Relaxed surfaces of YCuS2 (Pnma)

Miller indices refer to the conventional cell with roughly a = 13.4 Å, b = 4.0 Å, c = 6.3 Å. A slab's termination, or an adsorbate's site, needn't be the most stable one. Unless it was free, the lattice is the bulk crystal's, which may come from another functional.

A (001) slab (8 Cu, 16 S and 8 Y atoms), relaxed in r2SCAN+rVV10:
32
Lattice="3.9289 0 0 0 13.379 0 0 0 29.3396" pbc="T T F"
Cu 2.947 12.908 7.993
S 2.947 10.714 8.276
S 0.982 0.643 8.389
Y 0.982 11.466 9.802
Y 2.947 1.594 10.082
Cu 0.982 7.232 11.16
S 0.982 2.732 11.449
S 2.947 6.168 11.521
S 2.947 12.797 11.545
S 0.982 9.429 11.592
Cu 0.982 0.584 12.338
Y 0.982 4.913 13.081
Y 2.947 8.517 13.148
Cu 2.947 12.807 13.875
S 2.947 3.991 14.61
S 0.982 0.543 14.671
S 0.982 7.233 14.668
S 2.947 10.681 14.73
Cu 2.947 6.117 15.465
Y 2.947 1.827 16.192
Y 0.982 11.602 16.259
Cu 0.982 7.273 17.001
S 0.982 2.74 17.748
S 2.947 6.108 17.795
S 2.947 12.858 17.819
S 0.982 9.421 17.89
Cu 0.982 0.543 18.179
Y 2.947 8.284 19.258
Y 0.982 4.776 19.538
S 0.982 7.333 20.951
S 2.947 4.025 21.064
Cu 2.947 6.219 21.346

A (101) slab (8 Cu, 16 S and 8 Y atoms), relaxed in r2SCAN+rVV10:
32
Lattice="3.9289 0 0 0 14.7578 0 0 0 26.0036" pbc="T T F"
S 0.982 11.72 7.526
Cu 0.982 9.592 8.162
S 0.982 2.486 8.5
Cu 2.947 1.339 8.599
S 2.947 8.754 8.961
Y 2.947 11.595 9.229
Y 2.947 4.142 9.572
S 2.947 14.278 9.884
S 0.982 5.715 10.333
Y 0.982 8.464 10.904
Y 0.982 0.899 10.975
S 0.982 11.162 11.328
S 2.947 2.78 11.845
Cu 0.982 4.177 12.035
Cu 2.947 10.502 12.535
S 2.947 8.187 12.691
S 0.982 14.457 13.313
Cu 0.982 12.142 13.469
Cu 2.947 3.709 13.969
S 0.982 5.106 14.159
S 2.947 11.482 14.676
Y 2.947 6.987 15.029
Y 2.947 14.18 15.099
S 2.947 2.171 15.67
S 0.982 8.365 16.12
Y 0.982 3.744 16.432
Y 0.982 11.049 16.774
S 0.982 13.89 17.043
Cu 0.982 6.547 17.404
S 2.947 5.4 17.504
Cu 2.947 13.051 17.842
S 2.947 10.924 18.477

A (011) slab (16 Cu, 32 S and 16 Y atoms), relaxed in r2SCAN+rVV10 with the first 20 atoms held:
64
Lattice="7.364 0 0 0 13.379 0 0 0 28.6235" pbc="T T F"
S 4.997 0.531 12.64
S 1.315 6.159 12.64
S 5.029 7.22 12.66
S 1.347 12.848 12.66
Y 2.654 1.796 13.485
Y 6.336 4.894 13.485
Cu 6.977 0.574 13.89
Cu 3.295 6.116 13.89
S 0.308 2.71 14.328
S 3.99 3.98 14.328
S 0.258 9.399 14.296
S 3.94 10.669 14.296
Cu 0.952 7.263 14.734
Cu 4.634 12.805 14.734
Y 5.276 8.485 15.139
Y 1.594 11.583 15.139
S 2.901 0.531 15.963
S 6.583 6.159 15.963
S 2.933 7.22 15.983
S 6.615 12.848 15.983
S 4.416 9.456 7.363
S 0.734 10.613 7.363
Y 2.179 8.709 8.461
Y 5.861 11.36 8.461
Cu 5.257 7.913 8.659
Cu 1.575 12.156 8.659
S 7.087 0.465 9.075
S 3.405 6.225 9.075
S 7.274 7.197 9.3
S 3.592 12.872 9.3
Cu 1.764 0.833 10.047
Cu 5.446 5.856 10.047
Y 4.958 1.63 10.289
Y 1.276 5.059 10.289
S 2.572 2.749 10.878
S 6.254 3.941 10.878
Cu 3.624 7.498 10.939
Cu 7.306 12.571 10.939
S 2.389 9.406 10.988
S 6.071 10.662 10.988
Y 7.361 8.456 11.793
Y 3.679 11.612 11.793
Y 0.569 1.767 16.831
Y 4.251 4.923 16.831
S 5.541 2.717 17.636
S 1.859 3.973 17.636
Cu 4.305 0.808 17.684
Cu 0.623 5.881 17.684
S 5.358 9.438 17.745
S 1.676 10.63 17.745
Y 2.972 8.32 18.334
Y 6.654 11.749 18.334
Cu 6.165 7.523 18.577
Cu 2.483 12.546 18.577
S 0.656 0.507 19.324
S 4.338 6.182 19.324
S 0.843 7.155 19.549
S 4.525 12.914 19.549
Cu 2.673 1.223 19.965
Cu 6.355 5.466 19.965
Y 5.751 2.019 20.162
Y 2.069 4.67 20.162
S 3.514 2.766 21.26
S 7.196 3.923 21.26

A (100) slab (4 Cu, 8 S and 4 Y atoms), relaxed in r2SCAN+rVV10:
16
Lattice="3.9289 0 0 0 6.2284 0 0 0 27.6175" pbc="T T F"
S 2.947 1.932 7.397
Cu 2.947 0.211 8.633
Y 0.982 2.926 8.861
S 2.947 4.64 9.782
S 0.982 1.561 11.135
Y 2.947 6.188 11.976
Cu 0.982 2.361 13.282
S 0.982 4.707 13.281
S 2.947 1.521 14.337
Cu 2.947 3.867 14.335
Y 0.982 0.04 15.641
S 2.947 4.667 16.482
S 0.982 1.588 17.835
Y 2.947 3.302 18.757
Cu 0.982 6.017 18.984
S 0.982 4.297 20.221
